Relaxed surfaces of GeVO2 (R-3m)

Miller indices refer to the conventional cell with roughly a = 3.0 Å, c = 19.4 Å. A slab's termination, or an adsorbate's site, needn't be the most stable one. Unless it was free, the lattice is the bulk crystal's, which may come from another functional.

A (0001) slab with H added as an adsorbate (16 Ge, 1 H, 32 O and 16 V atoms, net moment 1.9 μB), relaxed in r2SCAN with the first 32 atoms held:
65
Lattice="-5.7962 5.1094 0 -5.7966 -5.1094 0 0 0 25.2696" pbc="T T F"
Ge -5.797 -5.105 6.181
Ge -7.246 -2.55 6.181
Ge -4.347 -2.55 6.181
Ge -8.695 0.004 6.181
Ge -5.796 0.004 6.181
Ge -2.898 0.004 6.181
Ge -7.245 2.559 6.181
Ge -4.347 2.559 6.181
O -7.246 -2.575 8.067
O -4.347 -2.575 8.067
O -8.695 -0.02 8.067
O -5.796 -0.02 8.067
O -2.898 -0.02 8.067
O -7.245 2.534 8.067
O -4.347 2.534 8.067
O -5.796 5.089 8.067
V -8.695 -1.744 9.241
V -5.796 -1.744 9.241
V -2.898 -1.744 9.241
V -10.144 0.81 9.241
V -7.245 0.81 9.241
V -4.347 0.81 9.241
V -1.449 0.81 9.241
V -5.796 3.365 9.241
O -5.797 -3.469 10.318
O -10.144 -0.914 10.318
O -7.245 -0.914 10.318
O -4.347 -0.914 10.318
O -1.449 -0.914 10.318
O -8.694 1.64 10.318
O -5.796 1.64 10.318
O -2.898 1.64 10.318
Ge -5.799 -3.492 12.443
Ge -4.356 -0.945 12.386
Ge -1.441 -0.945 12.386
Ge -8.695 1.631 12.441
Ge -5.794 1.617 12.443
Ge -2.898 1.628 12.442
Ge -10.14 -0.966 12.483
Ge -7.249 -0.966 12.483
O -5.833 -3.504 14.541
O -10.135 -1.021 14.522
O -7.253 -1.021 14.522
O -5.76 1.605 14.541
O -2.898 1.65 14.548
O -4.327 -0.956 14.582
O -1.469 -0.956 14.582
O -8.695 1.721 14.554
V -8.694 -0.084 15.589
V -5.822 -0.113 15.62
V -2.898 -0.076 15.609
V -5.77 4.997 15.62
V -7.262 -2.736 15.738
V -4.395 -2.675 15.67
V -7.198 2.434 15.67
V -4.331 2.374 15.738
O -10.133 0.732 16.549
O -7.255 0.732 16.549
O -8.695 -1.826 16.551
O -5.789 -1.814 16.573
O -4.35 0.812 16.617
O -1.446 0.812 16.617
O -5.803 3.296 16.573
O -2.898 -1.794 16.769
H -2.899 -1.786 17.732

A (0001) slab (16 Ge, 32 O and 16 V atoms, net moment 1.7 μB), relaxed in r2SCAN with the first 32 atoms held:
64
Lattice="-5.7962 5.1094 0 -5.7966 -5.1094 0 0 0 25.2696" pbc="T T F"
Ge -5.797 -5.105 6.181
Ge -7.246 -2.55 6.181
Ge -4.347 -2.55 6.181
Ge -8.695 0.004 6.181
Ge -5.796 0.004 6.181
Ge -2.898 0.004 6.181
Ge -7.245 2.559 6.181
Ge -4.347 2.559 6.181
O -7.246 -2.575 8.067
O -4.347 -2.575 8.067
O -8.695 -0.02 8.067
O -5.796 -0.02 8.067
O -2.898 -0.02 8.067
O -7.245 2.534 8.067
O -4.347 2.534 8.067
O -5.796 5.089 8.067
V -8.695 -1.744 9.241
V -5.796 -1.744 9.241
V -2.898 -1.744 9.241
V -10.144 0.81 9.241
V -7.245 0.81 9.241
V -4.347 0.81 9.241
V -1.449 0.81 9.241
V -5.796 3.365 9.241
O -5.797 -3.469 10.318
O -10.144 -0.914 10.318
O -7.245 -0.914 10.318
O -4.347 -0.914 10.318
O -1.449 -0.914 10.318
O -8.694 1.64 10.318
O -5.796 1.64 10.318
O -2.898 1.64 10.318
Ge -5.781 -3.491 12.443
Ge -4.349 -0.933 12.381
Ge -1.448 -0.933 12.381
Ge -8.695 1.593 12.405
Ge -5.812 1.618 12.443
Ge -10.142 -0.974 12.457
Ge -7.247 -0.974 12.457
Ge -2.898 1.635 12.484
O -10.121 -1.028 14.545
O -7.267 -1.028 14.545
O -8.695 1.543 14.522
O -2.898 1.675 14.543
O -5.763 -3.474 14.582
O -4.362 -0.935 14.563
O -1.434 -0.935 14.563
O -5.83 1.635 14.582
V -2.898 -0.08 15.572
V -4.254 -2.641 15.66
V -8.694 -0.153 15.658
V -5.868 -0.122 15.658
V -7.339 2.468 15.66
V -5.724 4.987 15.658
V -7.222 -2.739 15.758
V -4.371 2.37 15.758
O -8.695 -1.814 16.579
O -5.809 -1.813 16.561
O -2.898 -1.791 16.629
O -10.114 0.762 16.563
O -7.274 0.762 16.563
O -4.338 0.81 16.596
O -1.457 0.81 16.596
O -5.783 3.296 16.561
